Relaxed structures: amorphous Si87Ca13 oxynitride with 66% N

A learned potential made each cell by melting and quenching, and DFT then relaxed it at 0 K.

A cell of the glass, with its volume free (Ca5N38O20Si36), relaxed in r2SCAN+rVV10:
99
Lattice="10.7377 0 0 0 10.7377 0 0 0 10.7377" pbc="T T T"
N 2.941 1.395 0.095
N 10.31 7.698 0.208
O 4.741 9.273 0.284
Si 1.636 0.259 0.37
O 9.142 0.141 0.485
N 8.646 5.922 0.847
O 6.591 7.582 0.9
O 5.779 5.157 1.181
Si 1.629 4.248 1.323
Si 7.077 6.138 1.491
Si 10.171 6.65 1.505
Si 5.299 8.356 1.543
O 3.191 4.657 1.75
N 0.8 0.057 1.877
Si 9.85 0.435 1.898
N 0.585 5.462 1.853
Si 4.477 5.6 2.123
O 9.703 2.062 2.23
N 4.275 7.26 2.286
O 6.855 1.275 2.444
O 6.123 9.451 2.443
O 1.305 3.089 2.476
N 8.925 10.038 2.855
Si 7.252 10.47 2.984
N 10.224 7.194 3.111
N 7.126 6.083 3.205
Si 10.615 2.674 3.516
Si 0.427 5.751 3.546
Si 1.341 10.648 3.529
O 4.837 4.846 3.619
Si 9.719 8.724 3.721
N 2.94 10.289 3.804
Si 6.25 1.711 3.928
Ca 3.037 3.421 3.924
O 4.609 1.706 4.11
O 0.391 9.426 4.166
N 0.84 1.374 4.304
N 10.579 4.3 4.267
Si 6.377 4.855 4.258
O 1.881 5.985 4.308
Ca 3.452 8.064 4.414
Si 7.13 7.164 4.534
N 6.778 0.189 4.583
N 6.806 3.218 4.557
N 8.478 8.167 4.776
Si 3.749 0.494 4.904
N 9.343 2.174 4.916
O 5.935 8.279 4.887
N 6.71 5.868 5.612
Si 6.216 9.737 5.667
Si 10.65 1.512 5.766
Si 8.04 2.838 5.764
Si 10.385 4.143 6.028
Si 2.097 5.61 5.989
N 4.606 10.156 6.036
N 2.974 4.166 6.181
N 2.987 1.258 6.285
N 8.727 4.2 6.518
N 2.97 6.935 6.471
Si 8.74 8.278 6.456
O 10.338 8.58 6.545
N 0.486 5.519 6.635
N 0.612 2.802 6.679
N 10.058 0.322 6.817
Si 2.361 2.763 6.931
N 7.524 9.543 6.877
N 7.425 1.786 7
Si 7.692 5.485 7.033
Si 8.349 0.338 7.245
N 8.825 6.777 7.173
Si 3.388 10.569 7.225
N 1.998 9.544 7.253
Si 0.291 9.761 7.429
Si 10.449 6.424 7.84
Si 2.466 7.866 7.76
Ca 4.562 5.678 7.859
O 6.627 5.179 8.165
N 2.87 2.508 8.583
N 0.983 7.388 8.569
Si 7.232 2.033 8.792
N 4.047 10.583 8.817
N 3.769 7.857 8.857
N 8.22 0.527 8.955
N 10.416 9.64 9.03
O 9.783 5.697 9.205
O 5.623 1.891 9.285
Si 4.022 1.46 9.425
O 7.964 7.796 9.442
Ca 6.626 9.375 9.411
O 8 3.123 9.601
Si 9.76 0.318 9.733
Si 3.581 9.191 9.832
Si 1.769 2.437 9.924
Si 0.63 8.48 9.881
N 0.492 1.227 10.058
Si 8.985 6.846 10.123
N 1.284 3.897 10.499
N 1.995 9.393 10.499
Ca 9.637 3.766 10.736

A cell of the glass, with its volume free (Ca6N40O20Si37), relaxed in r2SCAN+rVV10:
103
Lattice="10.7417 0 0 0 10.7417 0 0 0 10.7417" pbc="T T T"
O 1.484 0.461 0.049
O 2.785 2.834 0.018
Si 3.803 1.562 0.249
N 2.699 5.72 0.181
O 5.894 4.533 0.766
O 0.455 4.583 0.76
Si 1.123 6.077 0.785
Si 8.43 9.11 0.758
Si 9.88 3.667 0.979
Ca 10.429 0.556 1.142
N 8.516 7.523 1.146
Ca 6.452 0.863 1.37
N 2.898 9.119 1.408
N 8.64 4.762 1.538
N 3.985 1.04 1.849
N 8.392 10.415 1.832
Si 6.976 4.404 1.952
O 10.264 2.546 2.118
N 1.126 6.889 2.191
Si 8.431 6.423 2.363
Si 3.155 10.451 2.532
N 6.594 2.905 2.647
Si 2.444 7.761 2.618
N 6.776 5.938 2.706
O 1.534 0.005 2.822
O 3.884 6.909 2.926
Ca 4.229 3.049 3.204
Si 5.413 6.584 3.488
Si 8.403 10.627 3.512
Si 10.128 2.54 3.726
N 9.435 6.671 3.828
O 5.977 8.028 3.95
N 9.923 9.727 4.018
N 3.862 9.802 4.028
N 6.786 10.634 4.037
N 8.695 1.608 4.089
Si 7.358 2.672 4.128
O 10.416 4.083 4.062
N 1.641 8.345 4.148
Si 0.62 10.687 4.213
Si 10.569 8.04 4.255
N 0.558 1.641 4.379
Si 5.562 9.544 4.359
N 7.98 4.283 4.688
N 5.147 5.3 4.694
Si 9.441 5.189 4.761
N 3.465 1.988 5.066
Si 2.592 9.337 5.234
Si 1.877 1.658 5.457
N 6.169 2.74 5.453
Si 6.507 4.449 5.508
N 1.616 10.658 5.632
N 10.567 7.821 5.994
O 5.574 9.495 6.004
N 2.343 5.635 6.116
Si 4.099 5.573 6.077
Si 4.614 2.384 6.24
N 10.285 5.177 6.349
Ca 7.224 0.593 6.491
Si 0.776 6.415 6.49
O 7.919 7.358 6.506
N 1.324 2.872 6.567
N 4.1 3.973 6.813
N 5.104 6.897 6.751
N 3.062 8.695 6.792
Si 10.524 3.558 6.915
O 6.863 5.024 6.982
Si 4.741 8.523 6.998
Si 2.418 4.12 7.13
Si 9.213 8.24 7.058
Si 6.7 6.597 7.254
N 4.935 1.213 7.449
N 8.668 9.776 7.504
N 9.498 2.643 7.744
O 1.194 6.894 7.981
Si 2.342 7.991 8.221
O 9.65 7.595 8.527
N 5.278 9.234 8.472
Si 4.691 0.093 8.583
N 1.797 4.134 8.681
O 6.84 7.028 8.842
O 3.586 7.234 8.89
Si 8.425 10.141 9.134
O 7.939 0.984 9.157
Ca 0.882 2.007 9.162
Si 8.535 2.583 9.177
N 7.328 3.719 9.391
N 1.564 8.936 9.412
N 4.497 4.746 9.518
Si 6.096 8.299 9.676
Si 10.687 8.278 9.666
Si 2.863 4.291 9.947
N 3.738 0.152 9.952
Ca 8.614 5.901 10
Si 5.819 3.772 10.053
Si 4.104 6.327 10.149
N 7.193 9.425 10.27
N 9.697 9.575 10.272
N 9.677 2.61 10.438
O 5.264 2.218 10.49
O 0.11 6.871 10.469
Si 2.397 9.88 10.63
O 5.218 7.396 10.739

A cell of the glass, with its volume free (Ca5N38O20Si36), relaxed in r2SCAN+rVV10:
99
Lattice="10.8144 0 0 0 10.8144 0 0 0 10.8144" pbc="T T T"
N 4.568 9.752 0.133
Si 6.245 9.519 0.278
Si 3.356 4.843 0.433
Si 6.293 5.167 0.388
N 7.748 6.021 0.489
Si 0.718 6.389 0.625
Ca 9.63 9.755 0.661
Si 0.917 1.065 0.838
N 4.816 5.657 0.814
O 7.372 10.517 0.829
N 2.641 1.178 1.106
N 0.105 2.583 1.224
O 0.21 7.834 1.199
O 6.401 8.158 1.248
Si 3.522 10.519 1.205
N 5.005 2.58 1.267
N 2.556 3.938 1.642
Ca 4.012 7.651 1.606
O 2.342 9.4 1.702
Si 7.495 7.087 1.854
Si 3.469 2.484 1.968
N 0.448 5.571 2.075
Si 0.901 3.88 2.157
N 0.205 0.207 2.289
Ca 6.595 1.203 2.288
O 4.527 10.722 2.539
N 8.874 7.587 2.64
Si 10.355 1.809 2.749
Si 10.528 7.089 2.787
Si 1.219 9.794 2.965
N 8.765 1.629 3.159
N 6.893 6.136 3.172
N 0.53 3.007 3.617
N 3.47 2.504 3.735
N 4.022 5.678 3.788
N 0.606 8.289 3.766
N 4.178 8.399 3.759
Si 3.869 9.98 3.897
N 2.262 10.578 4.01
O 9.85 6.018 4.117
Si 8.252 6.59 4.173
Si 5.684 5.645 4.255
O 6.902 0.349 4.514
Si 3.8 4.069 4.481
Si 8.367 1.157 4.692
Si 2.887 1.183 4.761
N 5.652 4.029 4.847
Si 3.891 7.155 4.796
N 4.282 0.219 5.185
O 7.912 7.879 5.15
Si 1.008 3.226 5.265
N 2.325 4.397 5.377
O 9.293 0.069 5.466
N 8.135 5.223 5.525
Si 0.856 7.925 5.486
O 7.968 2.448 5.595
N 5.433 6.79 5.578
Si 5.831 0.046 5.695
Si 9.879 5.239 5.704
Si 7.125 3.832 5.765
N 2.495 7.268 5.771
N 1.766 1.79 5.855
Si 6.616 7.849 6.136
N 10.572 3.814 6.219
N 0.237 6.428 6.212
Si 1.844 5.74 6.338
O 6.027 9.375 6.349
N 0.448 9.224 6.594
O 5.99 1.035 6.938
Si 9.973 10.432 6.883
O 4.029 3.041 7.325
N 6.609 3.554 7.433
Si 1.443 1.23 7.458
O 7.163 7.506 7.643
N 10.62 0.917 7.681
Si 5.439 2.301 7.781
Si 1.667 9.385 7.797
O 8.767 9.684 7.784
N 2.497 10.789 7.897
N 2.373 5.309 7.982
O 1.668 2.656 8.385
Ca 10.201 3.074 8.4
Si 2.953 3.684 8.393
Si 7.903 8.595 8.586
Ca 4.632 10.285 8.65
N 2.134 8.127 8.727
Si 7.234 4.256 8.76
N 8.64 5.045 8.778
Si 2.261 6.58 9.085
N 5.281 1.606 9.279
O 6.692 9.222 9.495
O 8.87 7.79 9.643
N 3.675 3.815 9.912
Si 8.922 6.159 9.988
N 6.443 3.869 10.177
O 10.516 5.917 10.263
Si 5.025 2.773 10.417
O 0.343 0.201 10.457
N 2.288 6.17 10.742

A cell of the glass, with its volume free (Ca6N40O20Si37), relaxed in r2SCAN+rVV10:
103
Lattice="10.8356 0 0 0 10.8356 0 0 0 10.8356" pbc="T T T"
O 4.174 2.354 0.016
Si 5.226 9.135 0.088
N 9.892 6.516 0.646
N 3.667 8.503 0.551
Si 4.964 1.032 0.659
N 5.052 4.891 0.68
N 1.353 10.477 0.71
Ca 1.984 2.047 0.83
N 0.519 4.044 0.877
Ca 7.433 4.882 1.07
N 8.365 2.742 1.224
O 3.76 0.227 1.408
Si 0.381 5.628 1.412
Si 2.714 9.835 1.358
O 5.984 9.201 1.581
N 9.085 0.202 1.658
N 7.804 7.342 1.693
N 6.048 1.188 1.875
N 1.675 6.766 1.926
Si 3.195 7.536 1.934
Si 7.686 1.412 2.018
Si 9.412 7.078 2.23
Si 4.673 4.978 2.285
Si 7.004 8.534 2.639
N 10.269 8.492 2.696
N 4.347 6.61 2.753
N 2.872 9.028 2.944
O 2.668 1.621 3.004
O 3.471 4.114 2.962
N 10.436 5.942 3.019
Si 9.64 10.067 2.996
Ca 10.112 2.542 3.057
O 6.134 4.62 3.07
Si 0.637 7.345 3.239
Ca 4.528 0.182 3.547
O 8.045 9.532 3.452
O 7.784 1.842 3.628
Si 3.23 2.796 3.906
O 6.214 8.015 3.977
N 10.366 0.178 4.2
Si 4.877 7.109 4.285
O 4.813 2.417 4.398
Si 6.496 2.024 4.71
Si 6.512 4.86 4.661
Si 2.5 8.889 4.676
N 1.14 7.873 4.755
N 7.968 5.677 4.866
O 2.057 2.963 5.022
N 10.053 3.476 5.195
O 5.269 5.785 5.173
N 6.329 0.478 5.303
N 3.857 7.98 5.318
N 7.028 3.449 5.498
Si 0.449 0.1 5.624
O 9.459 7.606 5.63
N 2.126 10.302 5.618
Si 8.655 4.177 5.72
Ca 8.121 9.806 5.787
Si 0.684 3.179 6.005
Si 0.104 8.071 6.108
Si 8.369 6.571 6.247
O 10.578 9.651 6.495
Si 5.568 0.105 6.746
N 0.447 1.506 6.734
O 5.602 9.261 6.746
N 1.39 4.278 7.035
Si 4.439 8.164 6.961
N 4.101 0.713 7.166
N 8.718 5.185 7.186
O 7.563 7.674 7.189
Si 2.822 10.486 7.304
N 0.698 7.218 7.4
N 3.139 8.839 7.795
O 6.807 0.216 7.864
Ca 2.96 2.66 7.947
Si 1.038 5.576 7.957
N 5.166 6.9 8.005
Si 0.468 1.237 8.513
Si 1.914 7.853 8.452
N 1.814 0.134 8.59
Si 4.075 5.744 8.61
Si 6.752 7.406 8.625
N 2.519 6.27 8.744
N 4.438 4.191 8.845
Si 9.05 5.13 8.859
N 10.726 5.303 9.18
N 0.941 2.571 9.436
Si 6.662 10.584 9.41
N 10.397 0.139 9.591
N 7.926 6.448 9.558
N 6.441 8.768 9.647
N 9.056 3.59 9.655
O 1.149 8.546 9.681
Si 1.044 10.148 9.939
O 6.526 3.11 10.088
Si 10.818 3.796 10.075
N 7.862 0.728 10.162
Si 5.021 3.713 10.337
N 5.201 10.743 10.256
Si 8.002 2.477 10.426
O 8.988 9.017 10.586
Si 8.658 7.449 10.816
Si 9.197 10.662 10.773

A cell of the glass, with its volume free (Ca5N38O20Si36), relaxed in r2SCAN+rVV10:
99
Lattice="10.6748 0 0 0 10.6748 0 0 0 10.6748" pbc="T T T"
Ca 9.391 6.653 0.25
Si 0.859 3.589 0.251
O 2.742 7.46 0.413
O 8.964 9.316 0.403
N 5.228 6.156 0.76
O 6.869 8.051 0.789
Si 2.982 9.015 0.779
Si 5.869 4.51 0.944
N 7.712 4.09 0.988
N 1.786 4.888 1.09
O 0.146 2.752 1.457
Si 5.533 7.569 1.643
N 4.462 8.953 1.701
O 1.776 9.281 1.871
Si 8.905 9.456 2.047
O 9.884 5.369 2.217
O 9.404 7.877 2.37
O 9.952 10.635 2.432
N 5.302 4.039 2.498
Si 8.555 4.386 2.55
Si 1.911 5.343 2.742
O 3.203 0.417 2.78
N 1.186 6.881 2.875
N 7.554 9.672 2.958
Si 0.199 2.835 3.054
Si 10.182 6.693 3.209
Si 4.154 9.785 3.153
N 5.531 6.971 3.329
Si 1.601 8.464 3.259
N 7.744 5.529 3.414
Si 6.152 5.263 3.496
O 1.125 4.112 3.55
N 9.301 3.151 3.652
N 0.882 1.475 3.773
N 3.267 5.439 3.798
Si 4.242 3.926 3.933
Si 6.927 0.054 4.047
Si 10.5 0.116 3.967
Si 2.517 1.206 4.034
N 3.195 8.509 4.157
N 5.237 10.429 4.197
O 7.218 1.688 4.268
N 0.478 9.245 4.302
Si 4.124 6.879 4.371
N 3.421 2.568 4.619
Ca 7.637 7.683 4.603
N 5.549 4.449 4.88
N 10.074 6.759 4.869
Si 8.621 2.193 4.978
N 9.424 0.599 5.22
N 2.686 0.309 5.508
Ca 0.109 4.696 5.686
Si 0.051 8.154 5.696
N 7.052 10.093 5.674
Si 2.776 9.274 5.853
Si 5.395 10.361 5.931
N 4.693 6.677 6.01
Si 3.552 1.693 6.164
Si 5.675 5.266 6.335
Si 8.578 10.198 6.388
O 5.046 1.183 6.503
N 1.559 8.317 6.525
N 9.236 8.581 6.549
N 8.813 3.076 6.569
N 7.299 5.805 6.571
N 4.332 9.227 6.723
O 6.789 8.133 7.148
Si 8.28 4.644 7.348
Si 5.192 7.787 7.28
O 2.886 2.27 7.52
O 5.274 4.165 7.47
Si 8.232 7.286 7.496
N 1.048 4.404 7.701
N 9.455 5.898 7.701
N 8.457 0.465 7.761
O 0.319 1.805 7.763
Si 9.393 1.877 7.937
Si 1.497 2.893 8.269
Si 0.092 5.366 8.698
Ca 2.487 8.052 8.652
Si 6.017 3.48 8.789
N 4.9 7.193 8.785
N 7.586 4.247 8.856
N 5.984 1.826 8.991
Si 7.392 0.942 9.078
O 8.185 7.751 9.174
O 3.085 5.586 9.508
N 8.738 1.994 9.588
N 0.7 6.653 9.647
Ca 3.749 1.367 9.737
Si 4.673 5.885 9.805
O 6.891 10.183 9.75
N 1.818 2.701 9.905
Si 8.557 3.616 10.149
N 5.191 4.183 10.083
N 10.132 4.351 10.083
O 2.976 9.901 10.138
Si 7.615 8.855 10.26
Si 1.993 6.105 10.578

A cell of the glass, with its volume free (Ca5N38O20Si36), relaxed in r2SCAN+rVV10:
99
Lattice="10.5944 0 0 0 10.5944 0 0 0 10.5944" pbc="T T T"
Si 5.499 4.901 0.099
N 4.999 6.656 0.228
N 3.983 2.45 0.312
Si 8.897 8.038 0.333
N 7.106 4.669 0.436
O 4.517 10.391 0.487
N 1.847 0.975 0.676
N 10.209 3.637 0.726
Si 0.986 4.715 0.901
N 7.236 8.031 0.923
Si 3.594 1.007 1.092
Si 9.507 2.136 1.384
N 4.692 4.671 1.636
O 9.903 8.276 1.632
Si 3.653 3.361 1.712
Si 4.508 6.356 1.86
N 2.129 4.019 2.084
N 0.501 5.874 2.144
N 1.867 9.495 2.159
Si 1.248 0.463 2.382
N 10.236 1.01 2.486
O 8.207 2.227 2.456
N 3.977 1.854 2.574
Si 9.942 7.016 2.748
Si 7.146 7.676 2.689
Ca 7.483 4.398 2.837
N 3.027 6.765 2.868
Si 1.785 5.328 3.128
N 8.369 6.591 3.097
N 5.55 7.006 3.054
Si 1.9 8.228 3.187
O 7.301 9.081 3.587
Si 9.237 1.763 3.79
O 1.823 0.984 3.857
Si 4.984 2.054 3.906
O 6.051 0.838 3.965
N 0.416 7.669 3.996
N 9.812 3.271 4.14
O 5.759 3.449 4.084
Si 4.265 7.402 4.208
N 4.825 9.108 4.472
Si 6.299 9.939 4.532
N 1.555 4.909 4.787
N 2.609 8.388 4.768
O 8.671 0.862 5.111
O 3.915 2.108 5.204
Si 2.379 1.443 5.304
Si 0.288 3.71 5.281
O 4.036 6.076 5.343
Si 1.107 7.958 5.532
Si 3.619 9.465 5.632
Si 2.558 5.554 6.021
N 1.294 2.507 6.07
Ca 5.447 3.978 6.221
N 2.684 0.105 6.327
N 6.579 10.286 6.283
O 0.572 9.242 6.392
Si 7.705 1.055 6.539
O 9.973 4.315 6.574
N 7.443 2.69 6.704
N 1.799 6.918 6.73
O 7.383 5.22 6.802
O 6.722 7.771 6.782
N 4.24 8.619 6.962
Si 8.434 3.941 7.167
Si 5.836 9.036 7.339
N 2.652 4.499 7.394
O 9.174 7.058 7.39
Si 7.643 6.676 7.466
Si 1.804 3.011 7.623
Ca 9.338 9.235 7.553
Si 1.611 10.03 7.597
Si 3.036 7.748 7.808
O 8.289 0.541 8.056
Ca 0.193 5.878 8.447
N 2.86 2.026 8.544
O 3.796 6.532 8.503
N 0.659 0.311 8.623
N 2.13 8.805 8.648
O 5.331 1.262 8.935
N 0.624 2.93 8.865
N 8.795 4.24 8.856
Si 3.172 5.11 9.02
O 7.043 6.583 9.065
N 5.914 9.069 9.095
N 4.706 4.219 9.227
Si 4.297 2.507 9.299
Si 1.461 1.477 9.524
Si 8.491 0.264 9.736
Si 9.803 3.122 9.707
N 9.168 9.324 9.861
Si 5.67 10.586 9.924
Si 8.202 5.396 10.041
N 1.891 5.216 10.112
Si 6.198 7.699 10.191
N 9.387 6.522 10.312
N 9.267 1.628 10.357
O 7.085 0.354 10.571
Ca 0.965 9.261 10.551
